Relaxed surfaces of MgHfO3 (R-3)

Miller indices refer to the conventional cell with roughly a = 5.2 Å, c = 14.2 Å. A slab's termination, or an adsorbate's site, needn't be the most stable one. Unless it was free, the lattice is the bulk crystal's, which may come from another functional.

A (0001) slab with OH added as an adsorbate (1 H, 4 Hf, 4 Mg and 13 O atoms, net moment 1 μB), relaxed in r2SCAN with the first 11 atoms held:
22
Lattice="5.3029 0 0 -2.6515 4.5925 0 0 0 23.7985" pbc="T T F"
Mg 0 0 6.85
O 1.866 0.086 7.144
O 4.296 1.573 7.144
O 1.792 2.934 7.144
Hf 0 3.062 8.007
Hf 2.651 1.531 8.496
O 0.83 1.668 9.431
O -1.622 3.04 9.431
O 0.792 4.477 9.431
Mg 0 0 10.361
Mg 0 3.062 10.938
O 1.611 0.042 11.849
O 4.456 1.39 11.855
O 1.884 3.181 11.857
Hf 2.627 1.523 12.803
Hf 5.278 0.041 13.272
O 3.505 0.122 14.141
O 0.999 1.511 14.15
O 3.483 2.998 14.119
Mg 0.032 3.075 14.741
O -1.127 3.101 16.351
H -1.574 3.949 16.48

A (0001) slab with OH added as an adsorbate (1 H, 4 Hf, 4 Mg and 13 O atoms, net moment 1 μB), relaxed in HSE06+D4 with the first 11 atoms held:
22
Lattice="5.3029 0 0 -2.6515 4.5925 0 0 0 23.7985" pbc="T T F"
Mg 0 0 6.85
O 1.866 0.086 7.144
O 4.296 1.573 7.144
O 1.792 2.934 7.144
Hf 0 3.062 8.007
Hf 2.651 1.531 8.496
O 0.83 1.668 9.431
O -1.622 3.04 9.431
O 0.792 4.477 9.431
Mg 0 0 10.361
Mg 0 3.062 10.938
O 1.609 0.041 11.841
O 4.46 1.393 11.849
O 1.881 3.182 11.85
Hf 2.63 1.521 12.786
Hf 5.282 0.035 13.25
O 3.505 0.122 14.115
O 1 1.505 14.13
O 3.473 2.996 14.107
Mg 0.032 3.072 14.673
O -1.158 3.147 16.274
H -1.586 4.01 16.356

A (0001) slab (4 Hf, 4 Mg and 12 O atoms), relaxed in HSE06+D4 with the first 11 atoms held:
20
Lattice="5.3029 0 0 -2.6515 4.5925 0 0 0 23.7985" pbc="T T F"
Mg 0 0 6.85
O 1.866 0.086 7.144
O 4.296 1.573 7.144
O 1.792 2.934 7.144
Hf 0 3.062 8.007
Hf 2.651 1.531 8.496
O 0.83 1.668 9.431
O -1.622 3.04 9.431
O 0.792 4.477 9.431
Mg 0 0 10.361
Mg 0 3.062 10.938
O 1.621 0.019 11.859
O 4.476 1.394 11.859
O 1.857 3.179 11.859
Hf 2.651 1.531 12.785
Hf 0 0 13.273
O 3.508 0.126 14.127
O 1.007 1.491 14.127
O 3.439 2.975 14.127
Mg 0 3.062 14.404
